Relaxed surfaces of FeF3 (R-3c)

Miller indices refer to the conventional cell with roughly a = 5.2 Å, c = 13.4 Å. A slab's termination, or an adsorbate's site, needn't be the most stable one. Unless it was free, the lattice is the bulk crystal's, which may come from another functional.

A (01-12) slab (18 F and 6 Fe atoms), relaxed in r2SCAN+U:
24
Lattice="5.1432 0 0 0 5.3704 0 0 0 25.274" pbc="T T F"
F 3.112 3.022 7.101
F 0.959 1.984 8.497
F 1.399 4.704 8.457
Fe 2.549 3.124 8.781
Fe 0.019 0.459 9.08
F 3.595 1.508 9.272
F 4.056 4.31 9.259
F 0.652 0.559 10.833
F 2.079 3.234 10.758
F 4.12 2.248 12.239
F 3.619 4.937 12.215
Fe 0 0.667 12.637
Fe 2.572 3.353 12.637
F 1.023 4.458 13.035
F 1.524 1.768 13.059
F 4.492 0.776 14.441
F 3.064 3.471 14.516
F 1.087 2.395 16.015
F 1.548 5.197 16.002
Fe 5.125 0.876 16.194
Fe 2.595 3.581 16.493
F 3.744 2.001 16.817
F 4.184 4.721 16.777
F 2.031 3.684 18.173

A (01-12) slab (18 F and 6 Fe atoms, net moment 0.8 μB), relaxed in r2SCAN+U with the first 8 atoms held:
24
Lattice="5.1432 0 0 0 5.3704 0 0 0 23.7992" pbc="T T F"
F 4.615 0.334 10.781
F 3.099 3.019 10.781
F 1.022 2.04 12.256
F 1.55 4.725 12.256
Fe 0 0.445 12.637
Fe 2.572 3.13 12.637
F 3.593 1.535 13.018
F 4.121 4.22 13.018
F 0.57 0.126 7.2
F 2.009 2.812 7.22
F 4.106 1.823 8.635
F 3.603 4.503 8.635
Fe 0.034 0.229 8.86
Fe 2.54 2.914 8.877
F 1.523 1.357 9.435
F 1.052 4.039 9.435
F 2.053 3.236 14.55
F 0.541 0.552 14.58
Fe 2.632 3.404 16.35
Fe 0.205 0.704 16.387
F 4.241 2.236 16.49
F 3.806 4.974 16.628
F 1.599 1.831 17.023
F 1.198 4.61 17.059

A (11-20) slab (24 F and 8 Fe atoms), relaxed in r2SCAN+U:
32
Lattice="5.3704 0 0 0.4449 7.4226 0 0 0 23.8986" pbc="T T F"
F 2.081 4.279 6.724
F 3.952 6.854 6.721
F 2.795 1.855 7.738
Fe 2.852 3.733 8.207
Fe 3.185 7.399 8.206
F 3.019 5.566 8.875
F 1.011 0.303 9.007
F 4.581 3.406 9.008
F 3.828 0.392 9.711
F 1.765 3.318 9.713
F 0.334 5.566 10.203
Fe 5.519 3.715 10.675
Fe 0.519 7.418 10.675
F 5.481 1.855 11.183
F 3.885 4.064 11.623
F 2.153 7.072 11.622
F 1.2 4.062 12.277
F 4.838 7.07 12.276
F 2.797 1.856 12.716
Fe 2.834 3.716 13.224
Fe 3.204 7.419 13.223
F 3.018 5.568 13.696
F 1.143 0.393 14.186
F 4.451 3.32 14.187
F 3.697 0.305 14.89
F 1.896 3.408 14.892
F 0.333 5.568 15.023
Fe 5.538 3.735 15.693
Fe 0.501 7.401 15.692
F 0.112 1.856 16.16
F 4.771 4.28 17.178
F 1.272 6.855 17.174

A (11-23) slab (60 F and 20 Fe atoms), relaxed in r2SCAN+U:
80
Lattice="8.9082 0 0 -2.9694 10.3222 0 0 0 25.2882" pbc="T T F"
F -1.309 7.947 6.516
F 5.874 10.299 6.808
F 7.88 2.523 7.321
F 3.229 0.91 7.451
F 1.504 5.81 7.541
F -1.489 5.575 7.722
Fe -1.316 7.539 8.213
Fe 8.469 0.87 8.261
Fe 7.527 3.912 8.53
F -1.208 9.331 8.913
F 1.132 1.476 9.069
F 5.767 4.078 9.122
F 4.385 9.855 9.07
Fe 2.95 0.571 9.165
Fe 1.611 5.838 9.318
F 1.568 9.748 9.341
F 0.205 4.305 9.367
F 3.031 4.538 9.447
F 0.109 7.098 9.375
F 6.182 7.209 9.492
F 2.84 7.343 9.53
F 7.543 2.154 9.697
F 4.057 2.083 9.764
Fe 3.05 9.081 10.32
Fe 4.397 3.783 10.529
F 2.582 0.401 11.139
F 4.772 5.575 11.17
F 6.192 0.44 11.291
F 1.296 5.596 11.29
F 4.512 8.326 11.346
Fe 5.974 7.064 11.426
F -1.437 5.82 11.504
F 5.895 3.131 11.591
F -0.065 0.668 11.675
Fe 7.371 1.9 11.71
F 1.802 8.541 11.713
F -1.766 8.54 11.822
F -0.296 3.354 11.903
F 3.194 3.416 11.965
Fe 0 5.125 12.644
Fe -1.485 10.286 12.644
F 5.715 6.835 13.324
F 0.296 6.897 13.385
F 1.766 1.711 13.467
F 7.106 1.709 13.575
Fe 1.538 8.351 13.578
F 0.065 9.583 13.613
F 3.014 7.12 13.697
F 1.437 4.43 13.784
F 4.397 1.924 13.942
Fe 2.934 3.187 13.862
F -1.296 4.654 13.998
F 2.716 9.811 13.998
F 4.136 4.676 14.118
F -2.582 9.849 14.15
Fe 4.512 6.467 14.759
Fe 5.859 1.17 14.968
F 4.851 8.168 15.524
F 1.366 8.096 15.591
F 6.068 2.908 15.758
F 2.726 3.041 15.796
F 5.877 5.713 15.841
F 7.34 0.502 15.947
F -0.109 3.153 15.913
F -0.205 5.945 15.921
Fe 7.297 4.413 15.971
Fe 5.959 9.679 16.123
F 4.524 0.395 16.218
F 3.141 6.172 16.167
F -1.132 8.775 16.219
F 1.208 0.92 16.375
Fe 1.382 6.339 16.758
Fe 0.439 9.381 17.027
Fe 1.316 2.712 17.076
F 1.489 4.676 17.566
F 7.404 4.44 17.747
F 5.679 9.341 17.838
F 1.028 7.727 17.967
F 0.065 10.274 18.481
F 1.309 2.303 18.772

A (11-26) slab (42 F and 14 Fe atoms), relaxed in r2SCAN+U:
56
Lattice="7.436 0 0 -3.5573 8.1671 0 0 0 25.2628" pbc="T T F"
F 0.457 4.301 5.956
F 2.567 5.097 7.329
F -1.455 5.447 7.385
Fe 0.528 5.202 7.461
F -3.131 7.498 7.583
F 3.487 1.441 7.935
F 0.769 6.998 7.932
Fe 4.215 5.6 8.035
F 5.968 0.721 9.062
F 4.558 4.048 9.09
Fe 4.025 0.325 9.219
F 0.377 4.483 9.199
Fe 0.322 0.162 9.383
F -1.375 7.785 9.508
F 0.878 1.978 9.648
F 3.522 6.431 9.567
F 3.886 1.732 10.577
F 2.501 3.998 10.791
F 0.976 7.345 10.779
Fe 0.657 3.49 10.881
F -1.207 3.042 11.007
Fe 4.362 3.53 10.977
F -3.362 8.136 11.281
F 4.877 5.338 11.434
F 0.344 5.03 11.992
F 1.033 2.379 12.406
Fe -2.915 6.828 12.631
Fe 0.803 6.828 12.631
F -1.062 7.34 12.556
F 2.668 6.316 12.707
F 4.131 3.109 12.857
F 4.82 0.458 13.271
F 0.287 0.15 13.829
F 4.969 5.519 13.982
Fe 0.801 1.958 14.286
F -1.065 2.446 14.256
Fe 4.507 1.998 14.382
F 2.663 1.49 14.472
F 0.63 6.31 14.483
F 1.277 3.756 14.686
F 4.286 3.51 15.615
F -1.916 7.224 15.696
F 2.981 5.87 15.755
Fe 4.842 5.326 15.88
Fe 1.139 5.163 16.044
F 4.787 1.005 16.064
F 0.606 1.44 16.173
F -0.805 4.768 16.201
Fe -2.608 8.056 17.228
F 1.677 4.047 17.327
F 0.838 6.657 17.33
F 4.737 6.157 17.679
Fe 4.636 0.286 17.802
F 6.619 0.041 17.878
F 2.597 0.392 17.934
F 4.707 1.187 19.307
